Relaxed surfaces of Y2Bi4O8Te (I4/mmm)

Miller indices refer to the conventional cell with roughly a = 5.5 Å, c = 19.1 Å. A slab's termination, or an adsorbate's site, needn't be the most stable one. Unless it was free, the lattice is the bulk crystal's, which may come from another functional.

A (001) slab (16 Bi, 32 O, 4 Te and 8 Y atoms), relaxed in r2SCAN+rVV10:
60
Lattice="5.4656 0 0 0 10.9312 0 0 0 34.4136" pbc="T T F"
Te 0 0 7.915
Bi 2.733 0 9.869
Bi 0 2.575 9.912
Bi 0 8.356 9.912
Bi 2.733 5.466 10.021
O 1.389 4.11 11.04
O 4.077 4.11 11.04
O 1.389 6.821 11.04
O 4.077 6.821 11.04
O 1.376 1.402 11.07
O 4.09 1.402 11.07
O 1.376 9.529 11.07
O 4.09 9.529 11.07
Y 0 0 12.448
Y 2.733 2.76 12.443
Y 0 5.466 12.385
Y 2.733 8.171 12.443
O 1.355 1.352 13.804
O 4.11 1.352 13.804
O 1.35 4.112 13.802
O 4.115 4.112 13.802
O 1.35 6.819 13.802
O 4.115 6.819 13.802
O 1.355 9.579 13.804
O 4.11 9.579 13.804
Bi 2.733 0 14.916
Bi 0 2.739 14.913
Bi 2.733 5.466 14.911
Bi 0 8.192 14.913
Te 2.733 2.749 17.207
Te 2.733 8.183 17.207
Bi 2.733 0 19.498
Bi 0 2.739 19.501
Bi 2.733 5.466 19.503
Bi 0 8.192 19.501
O 1.355 1.352 20.61
O 4.11 1.352 20.61
O 1.35 4.112 20.612
O 4.115 4.112 20.612
O 1.35 6.819 20.612
O 4.115 6.819 20.612
O 1.355 9.579 20.61
O 4.11 9.579 20.61
Y 0 0 21.965
Y 2.733 2.76 21.971
Y 0 5.466 22.029
Y 2.733 8.171 21.971
O 1.376 1.402 23.344
O 4.09 1.402 23.344
O 1.376 9.529 23.344
O 4.09 9.529 23.344
O 1.389 4.11 23.373
O 4.077 4.11 23.373
O 1.389 6.821 23.373
O 4.077 6.821 23.373
Bi 2.733 5.466 24.393
Bi 2.733 0 24.544
Bi 0 2.575 24.501
Bi 0 8.356 24.501
Te 0 0 26.498

A (001) slab (8 Bi, 16 O, 2 Te and 4 Y atoms), relaxed in r2SCAN+rVV10 with the first 11 atoms held:
30
Lattice="5.4656 0 0 0 5.4656 0 0 0 32.1192" pbc="T T F"
Bi 2.733 0 12.618
Bi 0 2.733 12.618
Te 2.733 2.733 14.912
Bi 2.733 0 17.207
Bi 0 2.733 17.207
O 1.353 1.353 18.317
O 4.113 1.353 18.317
O 1.353 4.113 18.317
O 4.113 4.113 18.317
Y 0 0 19.706
Y 2.733 2.733 19.676
Bi 2.733 0 7.675
Bi 0 2.733 7.675
O 1.369 1.369 8.698
O 4.096 1.369 8.698
O 1.369 4.096 8.698
O 4.096 4.096 8.698
Y 0 0 10.157
Y 2.733 2.733 10.183
O 1.356 1.356 11.457
O 4.11 1.356 11.457
O 1.356 4.11 11.457
O 4.11 4.11 11.457
O 1.387 1.387 21.029
O 4.079 1.387 21.029
O 1.387 4.079 21.029
O 4.079 4.079 21.029
Bi 2.733 0 22.178
Bi 0 2.733 22.178
Te 0 0 24.165
